Relaxed structures from a DFT study of a C dangling bond (backed by three C, a C on a Si site of the top layer) near the interface of SiO2 on the polar faces of 4H-SiC (model 4)

They can include metastable forms and reference structures, such as a clean host or a free molecule. Learned potentials proposed many of the starting structures, and made any amorphous part.

A reaction's end (C92H9O62Si118, charge -1), relaxed in r2SCAN:
281
Lattice="11.0972 0 0 -0.4268 11.089 0 -0.2095 -0.4619 25.8273" pbc="T T T"
C 10.205 9.207 0.547
C 8.879 4.11 0.64
C 1.64 0.384 0.702
C 9.731 1.114 0.712
C 6.706 1.907 0.68
C 0.757 3.321 0.7
C 7.171 9.951 0.694
C 4.175 10.657 0.734
C 3.762 2.566 0.82
C 5.914 4.707 0.801
C 2.939 5.525 0.769
C -0.051 6.27 0.753
C 8.038 7.024 0.784
C 5.066 7.728 0.82
C 2.177 8.552 0.756
Si 6.309 0.143 1.256
Si 0.345 1.6 1.338
Si 8.444 2.363 1.295
Si 2.473 3.809 1.349
Si 10.588 4.561 1.336
Si 1.673 6.779 1.299
Si 9.762 7.512 1.304
Si 0.798 9.738 1.304
Si 8.914 10.451 1.26
Si 3.343 0.833 1.37
Si 7.621 5.295 1.366
Si 4.638 5.998 1.357
Si 6.764 8.228 1.387
Si 5.439 3.048 1.51
Si 3.835 8.963 1.509
C 6.343 0.122 3.191
C 0.357 1.593 3.225
C 8.464 2.343 3.205
C 2.483 3.807 3.246
C 10.596 4.551 3.227
C 1.655 6.785 3.211
C 9.758 7.519 3.21
C 0.789 9.72 3.206
C 8.907 10.456 3.179
C 3.348 0.84 3.257
C 5.47 3.054 3.341
C 7.618 5.288 3.254
C 4.649 6.011 3.256
C 6.769 8.249 3.264
C 3.803 8.98 3.34
Si 9.744 1.099 3.839
Si -0.06 6.286 3.844
Si 10.178 9.234 3.847
Si 7.196 9.98 3.847
Si 1.635 0.357 3.862
Si 6.773 1.828 3.883
Si 3.752 2.568 3.906
Si 0.776 3.319 3.865
Si 8.897 4.056 3.87
Si 5.919 4.793 3.907
Si 2.925 5.537 3.86
Si 8.056 7.018 3.871
Si 5.078 7.737 3.913
Si 2.069 8.493 3.879
Si 4.222 10.721 3.892
C 1.637 0.362 5.746
C 9.744 1.1 5.734
C 0.777 3.317 5.745
C 2.922 5.54 5.742
C -0.066 6.28 5.732
C 10.176 9.24 5.734
C 7.193 9.982 5.74
C 6.772 1.834 5.766
C 3.767 2.574 5.775
C 8.897 4.052 5.753
C 5.918 4.796 5.776
C 8.049 7.015 5.753
C 5.067 7.751 5.779
C 2.064 8.499 5.755
C 4.215 10.721 5.768
Si 8.047 0.607 6.404
Si 5.063 1.349 6.412
Si 2.057 2.092 6.392
Si 10.172 2.821 6.395
Si 7.197 3.56 6.41
Si 4.202 4.305 6.388
Si 1.211 5.044 6.372
Si 9.326 5.778 6.384
Si 6.34 6.52 6.407
Si 3.349 7.264 6.389
Si 0.355 8.006 6.382
Si 8.47 8.746 6.38
Si 5.492 9.485 6.404
Si 2.499 10.227 6.39
Si 10.598 10.965 6.382
C 11.026 -0.115 8.271
C 8.043 0.61 8.296
C 5.063 1.348 8.299
C 2.06 2.103 8.271
C 10.171 2.82 8.293
C 7.196 3.562 8.301
C 4.205 4.303 8.262
C 1.211 5.045 8.252
C 9.319 5.777 8.271
C 6.327 6.523 8.284
C 3.348 7.266 8.269
C 0.354 8.008 8.27
C 8.466 8.745 8.267
C 5.489 9.488 8.297
C 2.5 10.231 8.275
Si 1.644 0.382 8.895
Si 9.739 1.097 8.946
Si 3.775 2.582 8.899
Si 0.778 3.333 8.914
Si 8.903 4.056 8.941
Si 5.906 4.793 8.912
Si 2.923 5.53 8.877
Si -0.068 6.27 8.885
Si 8.033 7.014 8.892
Si 5.051 7.764 8.92
Si 2.071 8.502 8.893
Si 10.17 9.252 8.894
Si 7.2 9.977 8.934
Si 4.205 10.713 8.942
Si 6.767 1.841 8.952
C 2.925 5.521 10.737
C 1.65 0.398 10.759
C 9.73 1.096 10.846
C 6.762 1.842 10.838
C 3.775 2.581 10.761
C 0.773 3.343 10.802
C 8.904 4.06 10.839
C 5.897 4.789 10.786
C -0.064 6.27 10.751
C 8.027 7.013 10.755
C 5.045 7.769 10.805
C 2.07 8.501 10.762
C 10.176 9.258 10.767
C 7.204 9.977 10.821
C 4.204 10.71 10.837
Si 1.654 6.756 11.349
Si 9.75 7.515 11.327
Si 3.361 0.884 11.442
Si 0.349 1.61 11.417
Si 2.503 3.795 11.402
Si 7.598 5.287 11.418
Si 4.615 6.033 11.393
Si 6.765 8.255 11.427
Si 0.801 9.761 11.358
Si 6.35 0.113 11.491
Si 8.453 2.342 11.532
Si 5.457 3.06 11.456
Si 10.607 4.583 11.496
Si 3.75 8.988 11.491
Si 8.903 10.449 11.518
C 9.744 7.516 13.141
C 1.686 6.71 13.188
C 0.841 9.813 13.198
C 0.333 1.618 13.272
C 5.265 3.047 13.344
C 2.596 3.695 13.294
C 7.558 5.277 13.299
C 4.59 6.046 13.262
C 6.774 8.239 13.314
C 6.369 0.074 13.353
C 3.387 1.058 13.351
C 8.414 2.349 13.435
C 3.726 9.003 13.438
C 10.63 4.614 13.493
C 8.919 10.416 13.54
C 3.733 2.625 13.756
Si 8.09 7.016 13.815
Si 1.665 0.435 13.864
Si 5.799 4.778 13.884
Si 2.92 5.477 13.857
Si -0.006 6.484 13.93
Si 5.068 7.734 13.921
Si 1.911 8.444 13.918
Si 10.345 9.114 13.935
Si 9.738 1.128 14.009
Si 0.836 3.298 13.952
Si 8.836 4.087 14.022
Si 7.14 9.933 14.052
Si 4.221 10.826 14.054
Si 6.53 1.79 14.204
H 3.726 2.633 14.848
H 5.231 1.351 15.016
C 0.382 8.022 15.146
O 8.423 7.012 15.431
O 1.511 0.461 15.518
O 5.652 4.91 15.521
O 2.814 5.436 15.494
O 5.36 7.518 15.542
O 10.064 1.197 15.641
O 0.875 3.035 15.601
O 8.638 4.391 15.65
O 4.19 10.342 15.65
O 7.264 1.984 15.727
O 6.799 9.854 15.695
Si 0.47 1.548 16.162
H 0.385 8.087 16.227
Si 8.46 5.777 16.483
Si 5.611 6.219 16.494
Si 5.463 10.127 16.617
Si 2.913 5.487 17.098
Si 6.788 1.817 17.247
O 7.043 6.041 17.292
O 9.777 5.798 17.418
O 6.172 0.358 17.498
O 1.462 6.089 17.536
O 4.306 6.272 17.468
O 5.605 2.878 17.572
O 0.572 1.481 17.758
O 5.004 9.133 17.848
O 3.235 4.094 17.87
Si -0.006 6.24 18.223
O 8.009 1.902 18.331
Si 4.522 3.432 18.619
O -0.293 7.804 18.567
Si 0.264 0.909 19.226
O 10.514 10.415 19.164
Si 4.618 9.651 19.34
O 3.921 -0.271 19.388
O 3.814 2.288 19.474
O 0.063 5.286 19.555
Si 0.004 8.983 19.629
O 5.423 4.321 19.667
O 1.6 9.049 19.816
O 10.167 1.818 19.852
Si 8.542 1.96 19.858
O 1.621 0.974 20.108
O 5.927 10.177 20.081
Si 3.239 0.972 20.153
O 2.284 6.511 20.248
O 4.065 8.425 20.264
O 7.951 3.382 20.426
Si 1.11 5.493 20.75
Si 2.558 8.06 20.662
Si 6.455 3.887 20.85
O 8.076 0.769 20.876
O 8.194 9.222 20.931
O 10.56 8.504 21.083
Si 7.087 10.373 21.142
O 1.829 4.181 21.384
O 5.819 2.594 21.582
O 3.684 1.051 21.727
O 8.59 6.725 21.731
Si 9.142 8.246 21.789
O 6.537 5.134 21.879
O 0.415 6.199 22.033
O 2.163 8.226 22.244
Si 4.583 2.145 22.497
Si 7.493 6.092 22.749
O 6.58 10.077 22.654
O 3.781 3.487 22.934
Si 2.451 4.368 22.887
Si 1.404 7.028 23.048
O 2.624 5.945 23.311
O 6.639 7.366 23.375
O 9.183 8.559 23.396
Si 6.254 8.93 23.749
O 5.206 1.53 23.872
O 8.238 5.164 23.893
O 7.65 2.539 24.045
O 4.644 9.022 23.951
O 2.968 -0.352 24.136
O 0.996 1.425 24.101
O 10.117 3.24 24.086
O 1.465 3.919 24.062
O -0.022 10.053 24.067
O 0.327 7.461 24.182
Si 10.367 8.675 24.51
Si 8.65 3.719 24.577
Si 1.471 -0.003 24.675
Si 0.472 2.839 24.682
Si 6.266 2.266 24.854
Si 3.466 9.618 24.87
O 7.047 9.432 25.071
O 5.734 3.828 25.208
O 2.451 8.32 25.193
H 9.526 0.659 25.439
H 2.766 5.073 25.506
H -0.266 5.791 25.486
H 7.785 6.567 25.521
H 3.618 2.117 25.553
H 4.801 7.273 25.555

A reaction's end (C92H9O62Si118, charge -1), relaxed in r2SCAN:
281
Lattice="11.0972 0 0 -0.4268 11.089 0 -0.2095 -0.4619 25.8273" pbc="T T T"
C 10.212 9.21 0.549
C 8.884 4.116 0.641
C 1.645 0.389 0.703
C 9.737 1.119 0.712
C 6.712 1.913 0.681
C 0.761 3.325 0.704
C 7.176 9.96 0.683
C 4.18 10.661 0.734
C 3.768 2.571 0.821
C 5.92 4.712 0.804
C 2.946 5.53 0.77
C -0.045 6.275 0.753
C 8.044 7.028 0.784
C 5.07 7.732 0.818
C 2.182 8.556 0.757
Si 6.314 0.148 1.254
Si 0.35 1.604 1.34
Si 8.45 2.367 1.296
Si 10.594 4.565 1.338
Si 1.679 6.783 1.3
Si 9.768 7.516 1.305
Si 0.804 9.743 1.306
Si 8.919 10.455 1.256
Si 3.348 0.838 1.371
Si 2.479 3.813 1.351
Si 7.627 5.3 1.369
Si 4.643 6.003 1.359
Si 6.77 8.234 1.38
Si 5.444 3.053 1.511
Si 3.841 8.967 1.509
C 6.348 0.126 3.19
C 0.363 1.595 3.226
C 8.47 2.346 3.205
C 2.489 3.81 3.247
C 10.602 4.554 3.229
C 1.661 6.787 3.212
C 9.764 7.521 3.21
C 0.794 9.722 3.207
C 8.912 10.458 3.176
C 3.354 0.843 3.257
C 5.476 3.057 3.342
C 7.624 5.291 3.255
C 4.655 6.014 3.257
C 6.775 8.253 3.26
C 3.809 8.983 3.34
Si 9.749 1.101 3.838
Si -0.054 6.288 3.845
Si 10.183 9.235 3.846
Si 7.201 9.983 3.845
Si 1.641 0.359 3.864
Si 6.778 1.83 3.884
Si 3.758 2.57 3.907
Si 0.782 3.322 3.867
Si 8.902 4.059 3.871
Si 5.924 4.795 3.909
Si 2.931 5.539 3.863
Si 8.061 7.021 3.87
Si 5.084 7.739 3.911
Si 2.075 8.495 3.88
Si 4.227 10.724 3.893
C 1.643 0.362 5.747
C 9.749 1.101 5.732
C 0.784 3.318 5.747
C 2.928 5.54 5.745
C -0.06 6.281 5.735
C 10.181 9.239 5.734
C 7.199 9.982 5.739
C 6.777 1.834 5.768
C 3.773 2.575 5.774
C 8.903 4.054 5.754
C 5.924 4.796 5.778
C 8.054 7.017 5.753
C 5.072 7.751 5.778
C 2.069 8.5 5.756
C 4.221 10.721 5.769
Si 8.053 0.607 6.402
Si 5.067 1.35 6.414
Si 2.064 2.092 6.395
Si 10.178 2.822 6.395
Si 7.202 3.561 6.41
Si 4.208 4.303 6.392
Si 1.217 5.044 6.376
Si 9.331 5.78 6.384
Si 6.346 6.522 6.407
Si 3.355 7.264 6.39
Si 0.361 8.006 6.384
Si 8.474 8.747 6.382
Si 5.498 9.484 6.404
Si 2.505 10.226 6.392
Si 10.603 10.964 6.38
C -0.066 -0.119 8.267
C 8.05 0.608 8.293
C 5.066 1.347 8.302
C 2.069 2.102 8.275
C 10.176 2.82 8.292
C 7.201 3.561 8.302
C 4.211 4.298 8.265
C 1.218 5.043 8.257
C 9.325 5.779 8.273
C 6.334 6.522 8.283
C 3.354 7.264 8.27
C 0.359 8.007 8.274
C 8.469 8.746 8.273
C 5.495 9.485 8.297
C 2.506 10.229 8.278
Si 1.648 0.383 8.895
Si 9.749 1.095 8.939
Si 6.77 1.837 8.945
Si 3.78 2.58 8.913
Si 0.787 3.327 8.919
Si 8.91 4.057 8.935
Si 5.907 4.792 8.914
Si 2.933 5.526 8.883
Si -0.061 6.267 8.888
Si 8.037 7.014 8.893
Si 5.057 7.76 8.92
Si 2.078 8.499 8.894
Si 10.174 9.251 8.894
Si 7.201 9.979 8.938
Si 4.212 10.713 8.942
C 2.937 5.515 10.741
C 1.648 0.394 10.755
C 9.738 1.092 10.844
C 6.77 1.837 10.832
C 3.783 2.574 10.78
C 0.782 3.334 10.805
C 8.913 4.062 10.836
C 5.9 4.79 10.786
C -0.056 6.266 10.757
C 8.03 7.011 10.76
C 5.051 7.765 10.811
C 2.076 8.495 10.766
C 10.179 9.255 10.769
C 7.203 9.979 10.839
C 4.211 10.706 10.838
Si 9.756 7.511 11.329
Si 0.36 1.606 11.413
Si 2.512 3.791 11.433
Si 7.599 5.283 11.42
Si 4.619 6.025 11.397
Si 1.666 6.744 11.357
Si 6.768 8.253 11.433
Si 0.806 9.758 11.357
Si 6.343 0.12 11.483
Si 3.355 0.872 11.457
Si 8.469 2.344 11.492
Si 5.468 3.061 11.464
Si 10.623 4.576 11.497
Si 3.755 8.98 11.481
Si 8.908 10.447 11.516
C 9.749 7.509 13.146
C 1.699 6.689 13.197
C 0.845 9.799 13.195
C 0.347 1.612 13.273
C 7.563 5.273 13.302
C 4.599 6.024 13.272
C 6.775 8.248 13.326
C 6.336 0.126 13.39
C 3.397 1.052 13.389
C 8.449 2.36 13.413
C 5.28 3.004 13.392
C 2.651 3.648 13.35
C 3.732 8.976 13.447
C 10.65 4.602 13.501
C 8.915 10.418 13.543
C 3.773 2.572 13.732
Si 8.095 7.014 13.82
Si 1.669 0.418 13.88
Si 5.803 4.756 13.909
Si 2.932 5.441 13.886
Si 0.004 6.473 13.934
Si 5.081 7.708 13.929
Si 1.903 8.424 13.924
Si 10.35 9.107 13.94
Si 9.768 1.116 14
Si 6.706 1.875 14.019
Si 0.877 3.284 13.975
Si 8.86 4.111 14.022
Si 4.167 10.762 13.981
Si 7.131 9.947 14.069
C 0.38 8.012 15.152
O 8.428 6.986 15.435
O 1.411 0.396 15.52
O 5.658 4.917 15.541
O 2.823 5.47 15.524
O 10.01 1.229 15.639
O 0.857 3.013 15.621
O 5.363 7.52 15.551
O 4.241 10.606 15.62
O 6.925 1.919 15.653
O 8.606 4.355 15.654
O 6.78 9.882 15.71
Si 0.433 1.532 16.171
H 3.512 2.014 16.196
H 0.387 8.072 16.233
Si 8.45 5.752 16.489
Si 5.609 6.224 16.511
Si 5.449 10.211 16.619
H 3.385 1.582 16.792
Si 2.905 5.52 17.127
Si 6.726 1.856 17.246
O 7.045 6.041 17.307
O 9.779 5.756 17.405
O 1.448 6.127 17.548
O 4.311 6.291 17.491
O 6.186 0.382 17.582
O 5.615 2.95 17.649
O 0.533 1.46 17.764
O 4.898 9.183 17.776
O 3.196 4.148 17.942
O 8.041 1.971 18.215
Si -0.026 6.225 18.231
O -0.363 7.777 18.589
Si 4.482 3.468 18.666
Si 0.236 0.893 19.234
O 10.491 10.398 19.171
Si 4.584 9.625 19.313
O 3.923 -0.271 19.451
O 3.79 2.285 19.48
O 0.048 5.254 19.552
Si -0.02 8.964 19.628
O 5.353 4.359 19.733
O 10.124 1.798 19.844
Si 8.502 1.97 19.779
O 1.582 9.014 19.763
O 5.949 10.024 20.026
O 1.596 0.963 20.113
Si 3.215 0.979 20.178
O 2.261 6.476 20.238
O 4.033 8.376 20.2
O 7.903 3.382 20.363
Si 2.533 8.031 20.625
O 7.97 0.768 20.75
Si 1.091 5.462 20.75
Si 6.432 3.895 20.86
O 8.247 9.269 20.937
O 10.581 8.5 21.104
Si 7.07 10.354 21.093
O 1.816 4.159 21.395
O 5.814 2.594 21.594
O 8.584 6.749 21.729
O 3.651 1.08 21.751
Si 9.155 8.262 21.8
O 6.557 5.13 21.896
O 0.4 6.179 22.031
O 2.148 8.218 22.207
Si 4.576 2.159 22.513
O 6.564 10.079 22.614
Si 7.501 6.105 22.756
O 3.79 3.51 22.947
Si 2.448 4.373 22.893
Si 1.393 7.027 23.027
O 2.617 5.953 23.299
O 6.642 7.378 23.376
O 9.182 8.567 23.408
Si 6.252 8.946 23.735
O 5.205 1.539 23.881
O 8.254 5.179 23.897
O 4.643 9.031 23.944
O 7.654 2.552 24.042
O 2.971 -0.348 24.136
O 1 1.432 24.102
O 10.122 3.247 24.087
O 1.471 3.927 24.075
O -0.019 10.06 24.068
O 0.329 7.468 24.169
Si 10.374 8.681 24.514
Si 8.656 3.728 24.579
Si 1.475 0.003 24.676
Si 0.475 2.844 24.687
Si 6.272 2.275 24.856
Si 3.468 9.623 24.871
O 7.042 9.463 25.055
O 5.742 3.836 25.21
O 2.454 8.326 25.193
H 9.533 0.666 25.439
H 2.773 5.077 25.507
H -0.258 5.795 25.486
H 7.795 6.569 25.521
H 3.623 2.121 25.555
H 4.803 7.276 25.553

A reaction's end (C92H9O62Si118, charge -1), relaxed in HSE06:
281
Lattice="11.0972 0 0 -0.4268 11.089 0 -0.2095 -0.4619 25.8273" pbc="T T T"
C 10.209 9.207 0.56
C 1.639 0.386 0.724
C 9.731 1.117 0.728
C 6.703 1.911 0.695
C 0.756 3.325 0.718
C 8.878 4.116 0.656
C 7.171 9.952 0.69
C 3.763 2.568 0.84
C 5.916 4.708 0.813
C 2.939 5.528 0.788
C -0.048 6.276 0.772
C 8.039 7.025 0.803
C 5.065 7.731 0.84
C 2.18 8.557 0.77
C 4.175 10.659 0.757
Si 6.311 0.144 1.268
Si 8.443 2.367 1.308
Si 1.675 6.785 1.319
Si 9.763 7.515 1.322
Si 0.799 9.739 1.322
Si 8.914 10.451 1.268
Si 3.343 0.835 1.39
Si 0.344 1.603 1.355
Si 2.473 3.812 1.367
Si 10.588 4.565 1.351
Si 7.62 5.298 1.386
Si 4.639 5.998 1.374
Si 6.765 8.232 1.401
Si 5.439 3.051 1.528
Si 3.836 8.965 1.53
C 6.345 0.124 3.199
C 0.357 1.595 3.238
C 8.464 2.345 3.215
C 10.596 4.554 3.24
C 1.657 6.787 3.226
C 9.758 7.521 3.223
C 0.789 9.721 3.219
C 8.906 10.457 3.186
C 3.349 0.842 3.272
C 2.483 3.809 3.26
C 7.618 5.289 3.269
C 4.65 6.012 3.269
C 6.77 8.252 3.276
C 5.471 3.056 3.357
C 3.804 8.982 3.358
Si 9.743 1.1 3.846
Si 1.635 0.358 3.872
Si 6.774 1.829 3.892
Si 3.752 2.57 3.917
Si 0.776 3.321 3.875
Si 8.897 4.057 3.88
Si 5.919 4.794 3.919
Si 2.926 5.538 3.87
Si -0.059 6.288 3.853
Si 8.056 7.02 3.881
Si 5.079 7.738 3.922
Si 2.069 8.495 3.891
Si 10.178 9.236 3.856
Si 7.197 9.982 3.855
Si 4.224 10.723 3.902
C 9.743 1.101 5.739
C 2.923 5.541 5.75
C -0.066 6.281 5.739
C 10.176 9.241 5.741
C 7.194 9.983 5.746
C 1.637 0.363 5.753
C 6.773 1.834 5.773
C 3.768 2.575 5.782
C 0.777 3.318 5.752
C 8.898 4.052 5.76
C 5.919 4.796 5.785
C 8.049 7.016 5.76
C 5.068 7.751 5.786
C 2.064 8.501 5.764
C 4.217 10.723 5.775
Si 8.048 0.608 6.408
Si 5.064 1.35 6.417
Si 2.057 2.093 6.396
Si 10.172 2.821 6.4
Si 7.198 3.56 6.414
Si 4.203 4.306 6.392
Si 1.212 5.045 6.375
Si 9.326 5.779 6.388
Si 6.341 6.521 6.411
Si 3.35 7.265 6.393
Si 0.355 8.007 6.387
Si 8.47 8.747 6.384
Si 5.493 9.486 6.408
Si 2.501 10.228 6.394
Si 10.598 10.966 6.385
C 11.027 -0.114 8.271
C 8.044 0.61 8.296
C 5.064 1.347 8.3
C 2.061 2.104 8.272
C 10.171 2.82 8.295
C 7.197 3.561 8.302
C 4.207 4.303 8.262
C 1.212 5.045 8.252
C 9.319 5.777 8.271
C 6.327 6.523 8.285
C 3.349 7.266 8.27
C 0.354 8.009 8.271
C 8.466 8.746 8.267
C 5.49 9.488 8.298
C 2.501 10.232 8.275
Si 1.645 0.383 8.891
Si 9.739 1.097 8.945
Si 6.768 1.841 8.95
Si 3.776 2.582 8.895
Si 0.778 3.333 8.912
Si 8.904 4.056 8.94
Si 5.907 4.792 8.91
Si 2.924 5.529 8.874
Si -0.068 6.269 8.881
Si 8.033 7.014 8.888
Si 5.051 7.764 8.918
Si 2.072 8.502 8.89
Si 10.17 9.253 8.89
Si 7.201 9.977 8.933
Si 4.205 10.713 8.941
C 2.926 5.518 10.73
C -0.064 6.269 10.744
C 8.026 7.013 10.748
C 1.651 0.399 10.752
C 9.729 1.095 10.842
C 6.763 1.842 10.833
C 3.776 2.581 10.754
C 0.773 3.343 10.797
C 8.906 4.06 10.835
C 5.898 4.788 10.78
C 5.045 7.769 10.8
C 2.071 8.5 10.756
C 10.175 9.259 10.76
C 7.205 9.977 10.816
C 4.204 10.709 10.833
Si 1.655 6.755 11.337
Si 9.751 7.515 11.312
Si 0.801 9.761 11.346
Si 3.361 0.884 11.434
Si 0.349 1.609 11.407
Si 5.457 3.059 11.448
Si 2.505 3.793 11.395
Si 7.6 5.286 11.409
Si 4.615 6.032 11.384
Si 6.765 8.255 11.419
Si 6.35 0.113 11.482
Si 8.453 2.341 11.526
Si 10.608 4.583 11.491
Si 3.75 8.988 11.484
Si 8.903 10.448 11.514
C 9.744 7.515 13.123
C 1.689 6.705 13.173
C 0.842 9.815 13.182
C 6.368 0.075 13.343
C 3.391 1.064 13.339
C 0.333 1.617 13.259
C 5.259 3.043 13.332
C 2.603 3.685 13.286
C 7.558 5.275 13.286
C 4.589 6.045 13.25
C 6.774 8.237 13.302
C 8.412 2.349 13.426
C 3.721 9.001 13.427
C 10.634 4.616 13.48
C 8.92 10.411 13.528
C 3.738 2.62 13.738
Si 1.667 0.437 13.849
Si 2.921 5.47 13.844
Si 8.092 7.014 13.798
Si 0.838 3.294 13.937
Si 5.799 4.776 13.866
Si -0.005 6.485 13.908
Si 5.068 7.732 13.905
Si 1.907 8.441 13.896
Si 10.348 9.112 13.913
Si 9.739 1.124 13.992
Si 8.839 4.089 14.007
Si 7.137 9.931 14.04
Si 4.219 10.821 14.033
Si 6.529 1.791 14.194
H 3.733 2.626 14.829
H 5.233 1.361 15.008
C 0.382 8.02 15.118
O 8.435 7.012 15.41
O 1.511 0.459 15.5
O 5.655 4.912 15.499
O 2.812 5.43 15.48
O 5.361 7.516 15.522
O 10.066 1.187 15.62
O 0.87 3.027 15.583
O 8.647 4.398 15.631
O 4.187 10.352 15.629
O 7.266 1.985 15.714
O 6.788 9.852 15.679
Si 0.468 1.541 16.142
H 0.387 8.085 16.199
Si 8.467 5.781 16.463
Si 5.615 6.219 16.469
Si 5.455 10.131 16.6
Si 2.92 5.481 17.081
Si 6.79 1.813 17.232
O 7.048 6.046 17.263
O 9.781 5.8 17.403
O 4.31 6.27 17.441
O 6.176 0.356 17.482
O 1.467 6.073 17.526
O 5.61 2.871 17.561
O 0.56 1.471 17.738
O 4.981 9.146 17.831
O 3.251 4.095 17.858
Si -0.001 6.233 18.209
O 8.004 1.894 18.322
Si 4.533 3.428 18.608
O -0.283 7.797 18.551
O -0.569 10.404 19.146
Si 0.265 0.899 19.208
Si 4.615 9.642 19.333
O 3.934 -0.27 19.421
O 3.818 2.287 19.459
O 0.061 5.286 19.544
Si 0.006 8.973 19.615
O 5.436 4.312 19.654
O 10.157 1.788 19.841
Si 8.534 1.944 19.847
O 1.6 9.035 19.808
O 1.624 0.978 20.084
O 5.94 10.126 20.07
Si 3.24 0.983 20.154
O 4.057 8.409 20.243
O 2.278 6.498 20.25
O 7.952 3.368 20.416
Si 1.097 5.49 20.747
Si 2.555 8.048 20.652
Si 6.464 3.89 20.841
O 8.047 0.762 20.864
O 8.207 9.237 20.95
O 10.555 8.499 21.066
Si 7.078 10.362 21.143
O 1.8 4.179 21.393
O 5.82 2.612 21.588
O 3.673 1.088 21.728
O 8.59 6.737 21.747
Si 9.15 8.253 21.797
O 6.555 5.142 21.86
O 0.401 6.202 22.024
O 2.161 8.215 22.233
Si 4.581 2.174 22.498
O 6.561 10.064 22.652
Si 7.491 6.097 22.753
O 3.783 3.518 22.919
Si 2.435 4.368 22.888
Si 1.391 7.026 23.034
O 2.598 5.941 23.313
O 6.634 7.365 23.381
O 9.2 8.567 23.401
Si 6.244 8.926 23.759
O 5.198 1.567 23.878
O 8.223 5.165 23.901
O 4.639 9.021 23.979
O 0.972 1.416 24.128
O 7.651 2.543 24.071
O 10.116 3.259 24.108
O 1.477 3.896 24.073
O -0.012 10.05 24.089
O 2.968 -0.349 24.165
O 0.332 7.461 24.18
Si 10.376 8.673 24.52
Si 8.646 3.727 24.594
Si 1.47 -0.003 24.699
Si 0.467 2.839 24.7
Si 6.262 2.279 24.872
Si 3.462 9.618 24.898
O 7.036 9.422 25.081
O 5.739 3.834 25.24
O 2.446 8.328 25.227
H 9.529 0.666 25.457
H 2.761 5.075 25.525
H -0.259 5.802 25.506
H 7.788 6.56 25.541
H 3.623 2.116 25.575
H 4.797 7.279 25.576
